Relaxed surfaces of HfZn2 (Fd-3m)

Miller indices refer to the conventional cell with roughly a = 7.3 Å. A slab's termination, or an adsorbate's site, needn't be the most stable one. Unless it was free, the lattice is the bulk crystal's, which may come from another functional.

A (111) slab (4 Hf and 8 Zn atoms, net moment 3.7 μB), relaxed in RPBE with the first 6 atoms held:
12
Lattice="5.2499 0 0 -2.625 4.5466 0 0 0 21.9657" pbc="T T F"
Hf 3.937 0.758 6.444
Zn 1.312 2.273 6.546
Hf -1.312 3.789 7.368
Zn 0 1.516 8.929
Zn 2.625 1.516 8.929
Zn 1.312 3.789 8.929
Hf -1.312 3.789 10.571
Zn 3.937 0.758 11.06
Hf 1.312 2.273 11.663
Zn -1.312 2.277 13.199
Zn -2.622 4.545 13.199
Zn -0.003 4.545 13.199

A (111) slab with Cl added as an adsorbate (1 Cl, 12 Hf and 24 Zn atoms, net moment 10.3 μB), relaxed in RPBE with the first 18 atoms held:
37
Lattice="0 9.0932 0 -7.8749 4.5466 0 0 0 21.9657" pbc="T T F"
Zn -1.312 2.281 6.283
Zn -7.868 4.543 6.283
Zn -5.257 4.543 6.283
Zn -2.618 4.543 6.283
Zn -0.007 4.543 6.283
Zn -3.937 6.828 6.283
Zn -5.243 9.089 6.283
Zn -2.632 9.089 6.283
Zn -6.562 11.374 6.283
Hf -3.937 2.273 7.857
Hf -6.562 6.82 7.857
Hf -1.312 6.82 7.857
Zn -1.312 0.758 8.393
Zn -3.937 5.304 8.393
Zn -6.562 9.851 8.393
Hf -6.562 3.789 8.929
Hf -1.312 3.789 8.929
Hf -3.937 8.335 8.929
Zn -2.639 1.528 10.539
Zn -7.857 6.068 10.539
Zn -0.018 6.068 10.539
Zn -6.558 8.317 10.539
Zn -1.316 8.317 10.539
Zn -5.236 10.621 10.539
Zn -3.937 3.782 10.586
Zn -5.256 6.066 10.586
Zn -2.619 6.066 10.586
Hf -1.294 3.778 12.095
Hf -3.938 8.356 12.096
Hf -6.581 12.872 12.096
Zn -6.589 6.835 12.915
Zn -1.287 6.834 12.915
Zn -3.937 11.337 12.915
Hf -1.312 0.757 13.017
Hf -6.562 9.851 13.017
Hf -3.939 5.305 13.258
Cl -3.938 5.305 15.621

A (111) slab with Cl added as an adsorbate (1 Cl, 12 Hf and 24 Zn atoms, net moment 10.1 μB), relaxed in RPBE with the first 18 atoms held:
37
Lattice="0 9.0932 0 -7.8749 4.5466 0 0 0 21.9657" pbc="T T F"
Zn -1.312 2.281 6.283
Zn -7.868 4.543 6.283
Zn -5.257 4.543 6.283
Zn -2.618 4.543 6.283
Zn -0.007 4.543 6.283
Zn -3.937 6.828 6.283
Zn -5.243 9.089 6.283
Zn -2.632 9.089 6.283
Zn -6.562 11.374 6.283
Hf -3.937 2.273 7.857
Hf -6.562 6.82 7.857
Hf -1.312 6.82 7.857
Zn -1.312 0.758 8.393
Zn -3.937 5.304 8.393
Zn -6.562 9.851 8.393
Hf -6.562 3.789 8.929
Hf -1.312 3.789 8.929
Hf -3.937 8.335 8.929
Zn -7.847 6.049 10.543
Zn -2.611 6.07 10.548
Zn -0.018 6.084 10.541
Zn -6.564 8.327 10.502
Zn -1.303 8.309 10.541
Zn -5.247 10.64 10.543
Zn -2.633 10.612 10.502
Zn -3.953 3.778 10.594
Zn -5.267 6.054 10.594
Hf -1.308 3.784 12.1
Hf -3.939 8.342 12.1
Hf -6.573 12.876 12.246
Zn -6.612 6.954 12.848
Zn -3.846 11.256 12.848
Zn -1.312 6.82 12.939
Hf -6.592 9.845 12.992
Hf -1.333 9.828 12.992
Hf -3.879 5.338 13.076
Cl -5.546 4.376 14.71

A (111) slab with OH added as an adsorbate (1 H, 12 Hf, 1 O and 24 Zn atoms, net moment 9.4 μB), relaxed in RPBE with the first 18 atoms held:
38
Lattice="0 9.0932 0 -7.8749 4.5466 0 0 0 21.9657" pbc="T T F"
Zn -1.312 2.281 6.283
Zn -7.868 4.543 6.283
Zn -5.257 4.543 6.283
Zn -2.618 4.543 6.283
Zn -0.007 4.543 6.283
Zn -3.937 6.828 6.283
Zn -5.243 9.089 6.283
Zn -2.632 9.089 6.283
Zn -6.562 11.374 6.283
Hf -3.937 2.273 7.857
Hf -6.562 6.82 7.857
Hf -1.312 6.82 7.857
Zn -1.312 0.758 8.393
Zn -3.937 5.304 8.393
Zn -6.562 9.851 8.393
Hf -6.562 3.789 8.929
Hf -1.312 3.789 8.929
Hf -3.937 8.335 8.929
Zn -0.036 6.041 10.547
Zn -7.859 6.085 10.544
Zn -5.275 6.077 10.528
Zn -6.573 8.31 10.546
Zn -1.308 8.323 10.505
Zn -5.235 10.609 10.498
Zn -2.621 1.556 10.551
Zn -3.923 3.781 10.613
Zn -2.612 6.055 10.609
Hf -3.9 8.343 12.101
Hf -6.564 12.848 12.089
Hf -1.336 3.818 12.292
Zn -1.23 6.987 12.873
Zn -4.036 11.219 12.863
Hf -1.257 0.764 12.991
Zn -6.598 6.844 12.957
Hf -6.539 9.812 12.983
Hf -4.063 5.362 13.062
O -2.467 4.431 14.105
H -1.874 4.968 14.666

A (111) slab with OH added as an adsorbate (1 H, 12 Hf, 1 O and 24 Zn atoms, net moment 10.4 μB), relaxed in RPBE with the first 18 atoms held:
38
Lattice="0 9.0932 0 -7.8749 4.5466 0 0 0 21.9657" pbc="T T F"
Zn -1.312 2.281 6.283
Zn -7.868 4.543 6.283
Zn -5.257 4.543 6.283
Zn -2.618 4.543 6.283
Zn -0.007 4.543 6.283
Zn -3.937 6.828 6.283
Zn -5.243 9.089 6.283
Zn -2.632 9.089 6.283
Zn -6.562 11.374 6.283
Hf -3.937 2.273 7.857
Hf -6.562 6.82 7.857
Hf -1.312 6.82 7.857
Zn -1.312 0.758 8.393
Zn -3.937 5.304 8.393
Zn -6.562 9.851 8.393
Hf -6.562 3.789 8.929
Hf -1.312 3.789 8.929
Hf -3.937 8.335 8.929
Zn -2.639 1.531 10.539
Zn -7.855 6.067 10.539
Zn -0.02 6.067 10.539
Zn -6.556 8.316 10.539
Zn -1.318 8.316 10.539
Zn -5.236 10.624 10.538
Zn -3.937 3.782 10.587
Zn -5.256 6.066 10.587
Zn -2.619 6.066 10.587
Hf -1.288 3.775 12.097
Hf -3.937 8.364 12.097
Hf -6.586 12.869 12.097
Zn -6.592 6.838 12.92
Zn -1.282 6.839 12.92
Zn -3.937 11.331 12.92
Hf -1.312 0.759 13.008
Hf -6.562 9.852 13.008
Hf -3.937 5.304 13.31
O -3.94 5.304 15.229
H -3.943 5.293 16.19
